Relaxed structures from a DFT study of these cases:
- a 2-atom Ir cluster on α-cristobalite SiO2(101) with 4.9 F per nm²
- a single Ir adatom on α-cristobalite SiO2(101) with 4.9 F per nm²
- a 3-atom Ir cluster on α-cristobalite SiO2(101) with 4.9 F per nm²
- a 4-atom Ir cluster on α-cristobalite SiO2(101) with 4.9 F per nm²
- a 5-atom Ir cluster on α-cristobalite SiO2(101) with 4.9 F per nm²
- a 6-atom Ir cluster on α-cristobalite SiO2(101) with 4.9 F per nm²

They can include metastable forms and reference structures, such as a clean host or a free molecule. Learned potentials proposed many of the starting structures, and made any amorphous part.

A slab (F8H8Ir4O56Si32, net moment 4 μB), relaxed in r2SCAN+rVV10 with the first 40 atoms held:
108
Lattice="12.8567 0 0 -2.0524 12.6918 0 0 0 26.7" pbc="T T F"
H 7.08 2.814 2
H 3.353 5.987 2
H -0.375 9.16 2
H 8.755 12.333 2
H 1.73 0.184 2.474
H 10.859 3.357 2.474
H 7.132 6.53 2.474
H 3.405 9.703 2.474
O 5.86 1.102 3.332
O 2.133 4.275 3.332
O 11.262 7.448 3.332
O 7.535 10.621 3.332
Si 6.589 2.542 3.355
Si 2.862 5.715 3.355
Si -0.866 8.888 3.355
Si 8.264 12.061 3.355
Si 2.254 0.294 3.843
O 9.267 0.518 3.774
Si 11.383 3.467 3.843
O 5.539 3.691 3.774
Si 7.656 6.64 3.843
O 1.812 6.864 3.774
Si 3.929 9.813 3.843
O 10.941 10.037 3.774
O 0 2.816 3.898
O 9.129 5.989 3.898
O 5.402 9.162 3.898
O 1.675 12.335 3.898
Si 5.232 0.017 4.345
O 2.383 1.84 4.29
Si 1.505 3.19 4.345
O 11.512 5.013 4.29
Si 10.634 6.363 4.345
O 7.785 8.186 4.29
Si 6.907 9.536 4.345
O 4.058 11.359 4.29
O 7.806 2.578 4.414
O 4.078 5.75 4.414
O 0.351 8.923 4.414
O 9.48 12.096 4.414
Si 9.104 1.719 4.846
Si 5.375 4.891 4.845
Si 1.648 8.064 4.847
Si 10.783 11.239 4.847
O 10.407 2.674 4.866
O 6.68 5.846 4.866
O 2.954 9.017 4.865
O -0.775 12.197 4.863
O 5.258 0.652 5.831
O 1.539 3.826 5.829
O 10.655 6.991 5.835
O 6.931 10.153 5.841
O 8.9 1.131 6.333
O 5.167 4.296 6.329
O 1.436 7.469 6.33
O 10.609 10.645 6.334
Si 4.669 0.372 7.307
O 0.162 2.153 7.28
Si 0.944 3.568 7.305
O 9.294 5.299 7.29
Si 10.077 6.714 7.313
O 5.556 8.463 7.292
Si 6.32 9.887 7.31
O 1.859 11.636 7.272
O 3.631 1.542 7.707
O -0.078 4.748 7.693
O 9.046 7.894 7.715
O 5.302 11.071 7.705
Si 9.475 1.297 7.835
Si 5.743 4.459 7.831
Si 2.015 7.634 7.832
Si -1.683 10.842 7.842
O 10.944 0.639 7.944
O 7.211 3.796 7.937
O 3.477 6.954 7.93
O -0.225 10.175 7.997
O 9.618 2.855 8.241
O 5.892 6.018 8.231
O 2.18 9.191 8.218
O -1.539 12.409 8.2
Si 12.461 1.036 8.299
Si 8.725 4.189 8.309
Si 4.989 7.347 8.307
Si 1.309 10.539 8.324
O 5.865 0.402 8.391
O 2.136 3.568 8.392
O 11.261 6.72 8.401
O 7.504 9.886 8.412
O 8.471 0.528 8.829
Si 3.454 2.731 8.785
O 4.74 3.696 8.831
Si -0.263 5.913 8.803
O 1.016 6.881 8.841
Si 8.864 9.11 8.751
O 10.105 10.11 8.799
Si 5.129 12.259 8.788
F 12.555 1.638 9.754
F 8.798 4.787 9.764
F 5.068 7.927 9.767
F 1.499 11.153 9.756
F 3.251 2.124 10.217
F -0.438 5.239 10.208
F 8.672 8.482 10.213
F 4.944 11.645 10.216
Ir 10.628 8.091 11.474
Ir -0.87 10.035 11.808
Ir -1.154 12.227 11.765
Ir -0.061 7.958 12.437

A slab (F8H8Ir4O56Si32, net moment 4 μB), relaxed in r2SCAN+rVV10 with the first 40 atoms held:
108
Lattice="12.8567 0 0 -2.0524 12.6918 0 0 0 26.7" pbc="T T F"
H 7.08 2.814 2
H 3.353 5.987 2
H -0.375 9.16 2
H 8.755 12.333 2
H 1.73 0.184 2.474
H 10.859 3.357 2.474
H 7.132 6.53 2.474
H 3.405 9.703 2.474
O 5.86 1.102 3.332
O 2.133 4.275 3.332
O 11.262 7.448 3.332
O 7.535 10.621 3.332
Si 6.589 2.542 3.355
Si 2.862 5.715 3.355
Si -0.866 8.888 3.355
Si 8.264 12.061 3.355
Si 2.254 0.294 3.843
O 9.267 0.518 3.774
Si 11.383 3.467 3.843
O 5.539 3.691 3.774
Si 7.656 6.64 3.843
O 1.812 6.864 3.774
Si 3.929 9.813 3.843
O 10.941 10.037 3.774
O 0 2.816 3.898
O 9.129 5.989 3.898
O 5.402 9.162 3.898
O 1.675 12.335 3.898
Si 5.232 0.017 4.345
O 2.383 1.84 4.29
Si 1.505 3.19 4.345
O 11.512 5.013 4.29
Si 10.634 6.363 4.345
O 7.785 8.186 4.29
Si 6.907 9.536 4.345
O 4.058 11.359 4.29
O 7.806 2.578 4.414
O 4.078 5.75 4.414
O 0.351 8.923 4.414
O 9.48 12.096 4.414
Si 9.105 1.719 4.847
Si 5.376 4.891 4.85
Si 1.649 8.064 4.845
Si 10.779 11.238 4.846
O 10.409 2.674 4.865
O 6.679 5.847 4.865
O 2.953 9.02 4.867
O -0.774 12.193 4.867
O 5.242 0.655 5.828
O 1.542 3.818 5.834
O 10.671 6.999 5.831
O 6.924 10.161 5.838
O 8.92 1.117 6.33
O 5.173 4.301 6.336
O 1.442 7.468 6.328
O 10.578 10.65 6.334
O 9.36 5.25 7.246
Si 4.675 0.348 7.305
O 0.26 2.082 7.297
Si 0.987 3.528 7.319
Si 10.098 6.686 7.308
O 5.638 8.406 7.287
Si 6.367 9.848 7.321
O 1.886 11.601 7.274
O -0.072 4.67 7.734
O 9.051 7.839 7.732
Si 9.515 1.267 7.83
O 3.634 1.491 7.754
Si 5.774 4.431 7.836
Si 2.041 7.609 7.823
Si -1.684 10.78 7.832
O 5.296 10.972 7.765
O 10.995 0.627 7.917
O 7.248 3.784 7.896
O 3.51 6.946 7.898
O -0.214 10.117 7.914
O 9.64 2.825 8.226
O 2.189 9.162 8.245
Si 12.509 0.986 8.305
Si 8.759 4.168 8.288
O 5.906 5.981 8.272
Si 5.021 7.319 8.306
Si 1.3 10.499 8.295
O -1.53 12.33 8.269
O 5.9 0.361 8.352
O 2.189 3.562 8.392
O 11.298 6.707 8.387
O 7.575 9.884 8.388
O 8.537 0.417 8.782
Si 3.489 2.705 8.812
O 4.79 3.643 8.831
Si -0.244 5.875 8.796
O 1.048 6.834 8.824
Si 8.887 9.043 8.796
O 10.181 9.999 8.826
Si 5.155 12.228 8.767
F 8.839 4.842 9.707
F 1.378 11.103 9.748
F -0.249 1.596 9.768
F 5.059 7.931 9.755
F 3.259 2.125 10.249
F -0.43 5.286 10.235
F 8.689 8.459 10.235
F 4.897 11.62 10.229
Ir 10.532 1.956 11.537
Ir 6.504 0.795 11.641
Ir 8.348 2.302 11.594
Ir 6.36 2.958 12.604

A slab (F8H8Ir4O56Si32, net moment 2 μB), relaxed in r2SCAN+rVV10 with the first 40 atoms held:
108
Lattice="12.8567 0 0 -2.0524 12.6918 0 0 0 26.7" pbc="T T F"
H 7.08 2.814 2
H 3.353 5.987 2
H -0.375 9.16 2
H 8.755 12.333 2
H 1.73 0.184 2.474
H 10.859 3.357 2.474
H 7.132 6.53 2.474
H 3.405 9.703 2.474
O 5.86 1.102 3.332
O 2.133 4.275 3.332
O 11.262 7.448 3.332
O 7.535 10.621 3.332
Si 6.589 2.542 3.355
Si 2.862 5.715 3.355
Si -0.866 8.888 3.355
Si 8.264 12.061 3.355
Si 2.254 0.294 3.843
O 9.267 0.518 3.774
Si 11.383 3.467 3.843
O 5.539 3.691 3.774
Si 7.656 6.64 3.843
O 1.812 6.864 3.774
Si 3.929 9.813 3.843
O 10.941 10.037 3.774
O 0 2.816 3.898
O 9.129 5.989 3.898
O 5.402 9.162 3.898
O 1.675 12.335 3.898
Si 5.232 0.017 4.345
O 2.383 1.84 4.29
Si 1.505 3.19 4.345
O 11.512 5.013 4.29
Si 10.634 6.363 4.345
O 7.785 8.186 4.29
Si 6.907 9.536 4.345
O 4.058 11.359 4.29
O 7.806 2.578 4.414
O 4.078 5.75 4.414
O 0.351 8.923 4.414
O 9.48 12.096 4.414
Si 5.379 4.894 4.838
Si 1.649 8.065 4.847
Si 10.775 11.237 4.845
Si 9.103 1.716 4.85
O 10.408 2.673 4.863
O 6.681 5.848 4.866
O 2.953 9.019 4.865
O -0.776 12.191 4.867
O 5.237 0.667 5.818
O 10.678 7.006 5.827
O 6.953 10.155 5.835
O 1.547 3.791 5.853
O 8.907 1.136 6.34
O 5.186 4.299 6.324
O 1.454 7.468 6.333
O 10.547 10.647 6.329
Si 4.676 0.386 7.3
O 0.2 2.118 7.345
Si 0.967 3.536 7.338
O 9.362 5.317 7.305
Si 10.12 6.742 7.315
Si 6.408 9.971 7.345
O 1.867 11.654 7.311
O 5.604 8.563 7.394
O 3.637 1.57 7.696
O -0.054 4.717 7.73
O 9.081 7.899 7.727
O 5.489 11.219 7.723
Si 9.488 1.315 7.836
Si 5.809 4.506 7.798
Si 2.056 7.645 7.826
O -0.212 10.133 7.834
Si -1.677 10.798 7.809
O 10.945 0.617 7.941
O 7.266 3.828 7.91
O 3.532 6.998 7.909
O 9.693 2.88 8.201
O 5.945 6.065 8.18
O 2.171 9.197 8.236
O -1.54 12.354 8.224
Si 12.463 0.985 8.326
Si 8.784 4.199 8.304
Si 5.037 7.39 8.33
Si 1.279 10.529 8.304
O 5.87 0.449 8.361
O 2.161 3.558 8.446
O 11.331 6.768 8.382
O 7.629 9.951 8.403
Si 3.526 2.775 8.748
O 4.804 3.741 8.809
Si -0.222 5.921 8.795
O 1.081 6.858 8.84
Si 8.921 9.09 8.804
O 8.451 0.627 8.858
O 10.226 10.027 8.852
Si 4.906 12.079 8.993
F 3.994 10.915 9.64
F 12.534 1.532 9.802
F 8.838 4.758 9.773
F 5.087 7.85 9.831
F 1.207 11.105 9.764
F 3.507 2.162 10.231
F -0.434 5.324 10.229
F 8.717 8.487 10.237
Ir 7.78 0.551 10.8
Ir 5.613 1.34 11.295
Ir 5.785 12.277 12.895
Ir 5.752 0.417 13.352

A slab (F8H8Ir4O56Si32), relaxed in r2SCAN+rVV10 with the first 40 atoms held:
108
Lattice="12.8567 0 0 -2.0524 12.6918 0 0 0 26.7" pbc="T T F"
H 7.08 2.814 2
H 3.353 5.987 2
H -0.375 9.16 2
H 8.755 12.333 2
H 1.73 0.184 2.474
H 10.859 3.357 2.474
H 7.132 6.53 2.474
H 3.405 9.703 2.474
O 5.86 1.102 3.332
O 2.133 4.275 3.332
O 11.262 7.448 3.332
O 7.535 10.621 3.332
Si 6.589 2.542 3.355
Si 2.862 5.715 3.355
Si -0.866 8.888 3.355
Si 8.264 12.061 3.355
Si 2.254 0.294 3.843
O 9.267 0.518 3.774
Si 11.383 3.467 3.843
O 5.539 3.691 3.774
Si 7.656 6.64 3.843
O 1.812 6.864 3.774
Si 3.929 9.813 3.843
O 10.941 10.037 3.774
O 0 2.816 3.898
O 9.129 5.989 3.898
O 5.402 9.162 3.898
O 1.675 12.335 3.898
Si 5.232 0.017 4.345
O 2.383 1.84 4.29
Si 1.505 3.19 4.345
O 11.512 5.013 4.29
Si 10.634 6.363 4.345
O 7.785 8.186 4.29
Si 6.907 9.536 4.345
O 4.058 11.359 4.29
O 7.806 2.578 4.414
O 4.078 5.75 4.414
O 0.351 8.923 4.414
O 9.48 12.096 4.414
Si 9.103 1.718 4.847
Si 5.377 4.892 4.84
Si 1.647 8.064 4.85
Si 10.778 11.238 4.846
O 10.404 2.677 4.865
O 6.681 5.847 4.866
O 2.955 9.013 4.869
O -0.775 12.191 4.864
O 5.277 0.636 5.832
O 1.536 3.832 5.827
O 10.642 7.021 5.815
O 6.959 10.192 5.821
O 8.905 1.128 6.335
O 5.187 4.291 6.324
O 10.588 10.641 6.332
O 1.446 7.487 6.357
Si 4.732 0.461 7.345
O 0.167 2.131 7.257
Si 0.994 3.517 7.314
Si 10.196 6.778 7.34
O 5.719 8.458 7.288
Si 6.423 9.911 7.315
O 1.915 11.719 7.406
O 9.546 5.307 7.455
O 3.788 1.689 7.712
O -0.008 4.72 7.75
O 5.361 11.044 7.74
Si 9.535 1.257 7.819
O 7.361 3.836 7.785
Si 5.876 4.457 7.769
O 3.596 7.026 7.822
Si 2.13 7.683 7.808
O 9.129 7.894 7.793
Si -1.641 10.826 7.813
O 10.994 0.572 7.871
O -0.173 10.163 7.882
O 9.713 2.808 8.242
O 5.984 6.01 8.187
O 2.218 9.223 8.242
O -1.486 12.384 8.2
Si 12.493 1.001 8.274
Si 8.845 4.156 8.331
O 11.516 6.925 8.262
Si 5.109 7.354 8.289
Si 1.318 10.564 8.343
O 5.979 0.447 8.378
O 2.169 3.482 8.391
O 7.641 9.962 8.371
O 8.565 0.492 8.847
O 4.936 3.637 8.825
Si -0.191 5.93 8.78
Si 8.941 9.128 8.82
Si 5.197 12.257 8.797
O 1.207 6.816 8.887
O 10.24 10.073 8.851
Si 3.465 2.696 9.005
F 12.523 1.582 9.733
F 5.181 7.94 9.741
F 8.769 4.636 9.825
F 1.323 11.034 9.839
F 3.141 1.551 10.07
F -0.636 5.438 10.199
F 4.975 11.669 10.233
F 8.724 8.568 10.266
Ir 4.077 4.462 10.567
Ir 2.368 6.001 10.601
Ir 4.013 4.378 12.873
Ir 2.359 5.921 12.884

A slab (F8H8Ir4O56Si32, net moment 6 μB), relaxed in r2SCAN+rVV10 with the first 40 atoms held:
108
Lattice="12.8567 0 0 -2.0524 12.6918 0 0 0 26.7" pbc="T T F"
H 7.08 2.814 2
H 3.353 5.987 2
H -0.375 9.16 2
H 8.755 12.333 2
H 1.73 0.184 2.474
H 10.859 3.357 2.474
H 7.132 6.53 2.474
H 3.405 9.703 2.474
O 5.86 1.102 3.332
O 2.133 4.275 3.332
O 11.262 7.448 3.332
O 7.535 10.621 3.332
Si 6.589 2.542 3.355
Si 2.862 5.715 3.355
Si -0.866 8.888 3.355
Si 8.264 12.061 3.355
Si 2.254 0.294 3.843
O 9.267 0.518 3.774
Si 11.383 3.467 3.843
O 5.539 3.691 3.774
Si 7.656 6.64 3.843
O 1.812 6.864 3.774
Si 3.929 9.813 3.843
O 10.941 10.037 3.774
O 0 2.816 3.898
O 9.129 5.989 3.898
O 5.402 9.162 3.898
O 1.675 12.335 3.898
Si 5.232 0.017 4.345
O 2.383 1.84 4.29
Si 1.505 3.19 4.345
O 11.512 5.013 4.29
Si 10.634 6.363 4.345
O 7.785 8.186 4.29
Si 6.907 9.536 4.345
O 4.058 11.359 4.29
O 7.806 2.578 4.414
O 4.078 5.75 4.414
O 0.351 8.923 4.414
O 9.48 12.096 4.414
Si 9.104 1.718 4.846
Si 5.376 4.892 4.847
Si 1.651 8.065 4.847
Si 10.777 11.239 4.843
O 10.408 2.672 4.866
O 6.68 5.846 4.866
O 2.952 9.024 4.865
O -0.772 12.19 4.867
O 5.258 0.646 5.835
O 1.543 3.818 5.831
O 10.66 6.989 5.835
O 6.942 10.163 5.835
O 8.901 1.123 6.331
O 5.174 4.299 6.333
O 1.462 7.474 6.332
O 10.556 10.653 6.328
Si 4.72 0.38 7.33
O 0.254 2.091 7.304
Si 0.974 3.539 7.314
O 9.345 5.275 7.303
Si 10.103 6.704 7.323
O 5.64 8.45 7.311
Si 6.389 9.882 7.325
O 1.939 11.627 7.341
O -0.093 4.679 7.7
O 9.063 7.864 7.74
O 5.347 11.043 7.738
Si 9.516 1.276 7.82
O 3.669 1.528 7.751
Si 5.78 4.452 7.826
Si 2.055 7.598 7.834
O -0.199 10.158 7.828
Si -1.682 10.799 7.812
O 10.988 0.619 7.882
O 7.245 3.779 7.9
O 3.536 6.965 7.908
O 9.654 2.83 8.236
O 5.936 6.004 8.242
O 2.198 9.163 8.243
Si 12.494 0.993 8.305
Si 8.756 4.162 8.304
Si 5.045 7.341 8.318
Si 1.303 10.485 8.272
O -1.525 12.345 8.252
O 5.94 0.418 8.383
O 2.183 3.582 8.381
O 11.305 6.722 8.393
O 7.599 9.913 8.393
O 8.542 0.498 8.838
Si 3.49 2.744 8.803
O 4.791 3.687 8.84
Si -0.247 5.867 8.794
O 1.062 6.791 8.795
Si 8.909 9.068 8.803
O 10.206 10.019 8.827
Si 5.187 12.25 8.797
F 12.529 1.568 9.767
F 8.8 4.734 9.769
F 5.127 7.928 9.774
F 1.339 11.128 9.757
F 3.283 2.154 10.241
F -0.46 5.195 10.193
F 8.715 8.488 10.247
F 4.963 11.666 10.233
Ir 0.294 9.655 11.191
Ir 3.097 6.098 11.77
Ir 1.45 7.617 11.951
Ir -0.951 7.974 12.057

A slab (F8H8Ir4O56Si32, net moment 4 μB), relaxed in r2SCAN+rVV10 with the first 40 atoms held:
108
Lattice="12.8567 0 0 -2.0524 12.6918 0 0 0 26.7" pbc="T T F"
H 7.08 2.814 2
H 3.353 5.987 2
H -0.375 9.16 2
H 8.755 12.333 2
H 1.73 0.184 2.474
H 10.859 3.357 2.474
H 7.132 6.53 2.474
H 3.405 9.703 2.474
O 5.86 1.102 3.332
O 2.133 4.275 3.332
O 11.262 7.448 3.332
O 7.535 10.621 3.332
Si 6.589 2.542 3.355
Si 2.862 5.715 3.355
Si -0.866 8.888 3.355
Si 8.264 12.061 3.355
Si 2.254 0.294 3.843
O 9.267 0.518 3.774
Si 11.383 3.467 3.843
O 5.539 3.691 3.774
Si 7.656 6.64 3.843
O 1.812 6.864 3.774
Si 3.929 9.813 3.843
O 10.941 10.037 3.774
O 0 2.816 3.898
O 9.129 5.989 3.898
O 5.402 9.162 3.898
O 1.675 12.335 3.898
Si 5.232 0.017 4.345
O 2.383 1.84 4.29
Si 1.505 3.19 4.345
O 11.512 5.013 4.29
Si 10.634 6.363 4.345
O 7.785 8.186 4.29
Si 6.907 9.536 4.345
O 4.058 11.359 4.29
O 7.806 2.578 4.414
O 4.078 5.75 4.414
O 0.351 8.923 4.414
O 9.48 12.096 4.414
Si 9.103 1.716 4.85
Si 5.379 4.896 4.837
Si 1.649 8.065 4.848
Si 10.775 11.238 4.845
O 10.408 2.673 4.864
O 6.681 5.849 4.866
O 2.952 9.02 4.865
O -0.774 12.191 4.866
O 5.265 0.633 5.841
O 1.537 3.801 5.847
O 10.663 6.994 5.833
O 6.956 10.16 5.83
O 8.894 1.133 6.334
O 5.185 4.303 6.322
O 1.449 7.467 6.332
O 10.549 10.65 6.328
Si 4.682 0.4 7.322
O 0.173 2.117 7.309
Si 0.928 3.542 7.318
O 9.333 5.312 7.321
Si 10.091 6.738 7.318
Si 6.379 9.979 7.326
O 5.573 8.571 7.366
O 1.877 11.67 7.372
O 3.651 1.605 7.66
O -0.1 4.718 7.707
O 9.056 7.906 7.717
O 5.446 11.228 7.671
Si 9.463 1.297 7.836
Si 5.785 4.524 7.806
Si 2.036 7.639 7.83
Si -1.69 10.808 7.813
O 10.931 0.617 7.933
O 7.232 3.83 7.943
O 3.514 6.999 7.92
O -0.222 10.154 7.853
O 9.651 2.863 8.215
O 5.935 6.084 8.172
O 2.143 9.188 8.249
O -1.555 12.366 8.227
Si 12.445 0.996 8.31
Si 8.756 4.191 8.323
Si 5.02 7.406 8.322
Si 1.27 10.53 8.34
O 5.857 0.488 8.44
O 2.111 3.561 8.433
O 11.3 6.77 8.389
O 7.59 9.955 8.399
Si 3.488 2.799 8.722
O 8.444 0.576 8.841
O 4.742 3.79 8.802
Si -0.254 5.914 8.785
O 1.055 6.842 8.831
Si 8.89 9.099 8.792
O 10.195 10.039 8.841
Si 4.934 12.045 9.005
F 3.961 10.879 9.569
F 12.519 1.568 9.776
F 8.831 4.75 9.79
F 5.087 7.882 9.816
F 1.189 11.079 9.809
F 3.448 2.134 10.18
F -0.457 5.303 10.214
F 8.691 8.495 10.225
Ir 7.872 0.38 10.841
Ir 5.62 1.191 10.757
Ir 5.346 0.664 12.958
Ir 5.434 12.476 13.048

A slab (F8H8Ir4O56Si32, net moment 2 μB), relaxed in r2SCAN+rVV10 with the first 40 atoms held:
108
Lattice="12.8567 0 0 -2.0524 12.6918 0 0 0 26.7" pbc="T T F"
H 7.08 2.814 2
H 3.353 5.987 2
H -0.375 9.16 2
H 8.755 12.333 2
H 1.73 0.184 2.474
H 10.859 3.357 2.474
H 7.132 6.53 2.474
H 3.405 9.703 2.474
O 5.86 1.102 3.332
O 2.133 4.275 3.332
O 11.262 7.448 3.332
O 7.535 10.621 3.332
Si 6.589 2.542 3.355
Si 2.862 5.715 3.355
Si -0.866 8.888 3.355
Si 8.264 12.061 3.355
Si 2.254 0.294 3.843
O 9.267 0.518 3.774
Si 11.383 3.467 3.843
O 5.539 3.691 3.774
Si 7.656 6.64 3.843
O 1.812 6.864 3.774
Si 3.929 9.813 3.843
O 10.941 10.037 3.774
O 0 2.816 3.898
O 9.129 5.989 3.898
O 5.402 9.162 3.898
O 1.675 12.335 3.898
Si 5.232 0.017 4.345
O 2.383 1.84 4.29
Si 1.505 3.19 4.345
O 11.512 5.013 4.29
Si 10.634 6.363 4.345
O 7.785 8.186 4.29
Si 6.907 9.536 4.345
O 4.058 11.359 4.29
O 7.806 2.578 4.414
O 4.078 5.75 4.414
O 0.351 8.923 4.414
O 9.48 12.096 4.414
Si 9.104 1.72 4.838
Si 5.377 4.889 4.847
Si 1.648 8.061 4.845
Si 10.779 11.239 4.843
O 10.407 2.676 4.865
O 6.68 5.847 4.862
O 2.949 9.02 4.865
O -0.775 12.193 4.867
O 5.262 0.652 5.832
O 1.547 3.835 5.826
O 10.672 7.013 5.829
O 6.907 10.155 5.845
O 8.92 1.108 6.316
O 5.216 4.242 6.312
O 1.431 7.441 6.317
O 10.581 10.652 6.336
Si 4.756 0.38 7.34
O 0.3 2.116 7.322
Si 1.029 3.557 7.324
O 9.417 5.313 7.338
Si 10.171 6.734 7.332
O 5.687 8.47 7.44
Si 6.393 9.904 7.359
O 2.006 11.62 7.363
O 11.044 0.608 7.831
Si 9.579 1.287 7.779
O 3.674 1.498 7.776
Si 5.841 4.442 7.794
O -0.032 4.691 7.758
O 3.586 6.943 7.766
Si 2.118 7.591 7.777
O 9.129 7.884 7.794
O -0.14 10.146 7.82
Si -1.598 10.816 7.796
O 5.393 11.079 7.827
O 7.325 3.793 7.885
O 5.965 6.002 8.131
O 9.755 2.848 8.152
O 2.233 9.146 8.174
O -1.459 12.363 8.224
Si 12.539 0.993 8.288
Si 8.833 4.156 8.29
Si 1.367 10.482 8.302
O 5.993 0.474 8.372
O 2.258 3.608 8.366
O 11.402 6.784 8.373
Si 5.046 7.316 8.419
O 7.674 9.992 8.364
O 8.609 0.564 8.831
Si 3.55 2.745 8.794
O 4.886 3.629 8.803
Si -0.162 5.917 8.799
O 1.162 6.822 8.833
Si 8.972 9.154 8.755
O 10.292 10.048 8.845
Si 5.238 12.332 8.834
F 12.535 1.542 9.762
F 8.935 4.656 9.784
F 1.323 11.004 9.781
F -0.395 5.361 10.248
F 3.327 2.225 10.26
F 8.742 8.641 10.275
F 5.069 11.891 10.324
F 3.843 9.588 10.417
Ir 4.866 7.977 10.569
Ir 7.076 7.234 10.957
Ir 4.113 5.884 11.279
Ir 6.278 5.227 11.653

A slab (F8H8Ir4O56Si32, net moment 4 μB), relaxed in PBEsol with the first 40 atoms held:
108
Lattice="12.8567 0 0 -2.0524 12.6918 0 0 0 26.7" pbc="T T F"
H 7.08 2.814 2
H 3.353 5.987 2
H -0.375 9.16 2
H 8.755 12.333 2
H 1.73 0.184 2.474
H 10.859 3.357 2.474
H 7.132 6.53 2.474
H 3.405 9.703 2.474
O 5.86 1.102 3.332
O 2.133 4.275 3.332
O 11.262 7.448 3.332
O 7.535 10.621 3.332
Si 6.589 2.542 3.355
Si 2.862 5.715 3.355
Si -0.866 8.888 3.355
Si 8.264 12.061 3.355
Si 2.254 0.294 3.843
O 9.267 0.518 3.774
Si 11.383 3.467 3.843
O 5.539 3.691 3.774
Si 7.656 6.64 3.843
O 1.812 6.864 3.774
Si 3.929 9.813 3.843
O 10.941 10.037 3.774
O 0 2.816 3.898
O 9.129 5.989 3.898
O 5.402 9.162 3.898
O 1.675 12.335 3.898
Si 5.232 0.017 4.345
O 2.383 1.84 4.29
Si 1.505 3.19 4.345
O 11.512 5.013 4.29
Si 10.634 6.363 4.345
O 7.785 8.186 4.29
Si 6.907 9.536 4.345
O 4.058 11.359 4.29
O 7.806 2.578 4.414
O 4.078 5.75 4.414
O 0.351 8.923 4.414
O 9.48 12.096 4.414
Si 9.106 1.718 4.858
O 10.414 2.674 4.883
Si 5.379 4.891 4.858
O 6.686 5.848 4.882
Si 1.653 8.063 4.861
O 2.958 9.024 4.881
Si 10.781 11.238 4.856
O -0.766 12.193 4.883
O 5.257 0.633 5.849
O 1.539 3.813 5.844
O 10.661 6.983 5.847
O 6.941 10.161 5.846
O 8.898 1.13 6.354
O 5.174 4.301 6.353
O 1.461 7.486 6.362
O 10.567 10.659 6.353
O 0.237 2.105 7.349
Si 0.977 3.548 7.341
Si 10.112 6.712 7.348
O 5.631 8.45 7.335
Si 6.384 9.885 7.342
Si 4.716 0.372 7.352
O 9.351 5.28 7.355
O 1.922 11.621 7.384
O -0.08 4.706 7.733
O 5.336 11.052 7.75
O 3.664 1.533 7.759
O 9.065 7.88 7.754
O 10.983 0.606 7.919
Si 9.513 1.282 7.851
O 7.25 3.768 7.929
Si 5.784 4.455 7.852
O 3.536 6.952 7.947
Si 2.061 7.612 7.871
O -0.204 10.152 7.902
Si -1.684 10.814 7.852
O 9.669 2.834 8.286
O 5.953 6.009 8.279
O 2.221 9.176 8.299
O -1.513 12.362 8.301
O 5.933 0.429 8.418
Si 12.485 1.003 8.36
O 2.19 3.595 8.414
Si 8.756 4.164 8.36
O 11.319 6.758 8.422
Si 5.047 7.343 8.361
O 7.589 9.928 8.424
Si 1.301 10.489 8.352
Si 3.496 2.741 8.83
Si -0.237 5.89 8.837
Si 8.902 9.077 8.833
Si 5.181 12.251 8.83
O 8.539 0.505 8.881
O 4.799 3.691 8.88
O 1.076 6.823 8.868
O 10.194 10.043 8.874
F 12.509 1.57 9.833
F 8.785 4.724 9.837
F 5.126 7.923 9.827
F 1.381 11.174 9.833
F 3.286 2.143 10.273
F -0.463 5.241 10.251
F 8.702 8.488 10.281
F 4.96 11.661 10.273
Ir 0.293 9.796 11.255
Ir 3.015 6.469 12.323
Ir 1.286 7.79 12.277
Ir -1.014 8.162 12.267
